Relaxed point defects in Rh4Te5Sb3 (R3)

Each is one defect in a periodic cell, named by the atoms that it adds and removes. Nearby atoms may have rearranged, and its site needn't be the most stable one. Unless it was free, the lattice is the bulk crystal's, which may come from another functional.

One interstitial H atom (HRh12Sb9Te15), relaxed in r2SCAN with the lattice free:
37
Lattice="-9.1682 0 0 4.5841 -7.9399 0 13.7522 -7.9398 11.1701" pbc="T T T"
Rh -2.305 -4.02 0.057
Rh 2.283 -4.001 0.057
Rh -4.579 -0.044 0.057
Te -4.59 -2.688 0.467
Te 2.31 -7.987 1.413
Te -3.461 -6.014 1.413
Te 1.133 -2.003 1.413
Sb -1.121 -7.325 2.378
Sb 2.275 -5.306 2.378
Sb -1.171 -3.374 2.378
Te -4.59 -2.688 3.343
Rh 2.296 -9.326 3.749
Rh 6.884 -9.286 3.749
Rh -0.006 -5.335 3.732
Rh 4.555 -5.332 3.749
Te 4.578 -7.981 4.223
Te 5.718 -11.286 5.141
Te 1.146 -7.316 5.141
Te 6.871 -5.342 5.141
Sb 2.278 -10.597 6.094
Sb 7.994 -8.666 6.094
Sb 3.463 -4.681 6.094
Te 4.578 -7.981 7.243
Rh 4.554 -10.651 7.474
Rh 9.163 -10.628 7.458
Rh 6.903 -6.668 7.474
Rh 2.279 -6.625 7.474
Te 13.747 -13.275 7.933
Te 10.298 -12.621 8.869
Te 6.868 -10.615 8.869
Te 10.321 -8.648 8.869
H 4.578 -7.981 9.404
Sb 7.933 -13.893 9.818
Sb 12.605 -10.06 9.818
Sb 6.95 -7.93 9.818
Te 13.747 -13.275 10.806
Rh 4.578 -7.981 11.102
